Relaxed surfaces of ZrTiVMn3 (P4mm)

Miller indices refer to the conventional cell with roughly a = 3.1 Å, c = 9.4 Å. A slab's termination, or an adsorbate's site, needn't be the most stable one. Unless it was free, the lattice is the bulk crystal's, which may come from another functional.

A (001) slab (6 Mn, 2 Ti, 2 V and 2 Zr atoms, net moment 8.4 μB), relaxed in r2SCAN with the first 6 atoms held:
12
Lattice="3.0611 0 0 0 3.0611 0 0 0 33.278" pbc="T T F"
Mn 1.531 1.531 12.758
V 0 0 14.214
Mn 1.531 1.531 15.624
Zr 0 0 17.654
Mn 1.531 1.531 19.683
Ti 0 0 21.278
Zr 0 0 7.931
Mn 1.531 1.531 9.652
Ti 0 0 11.155
Mn 1.531 1.531 22.903
V 0 0 24.347
Mn 1.531 1.531 25.829
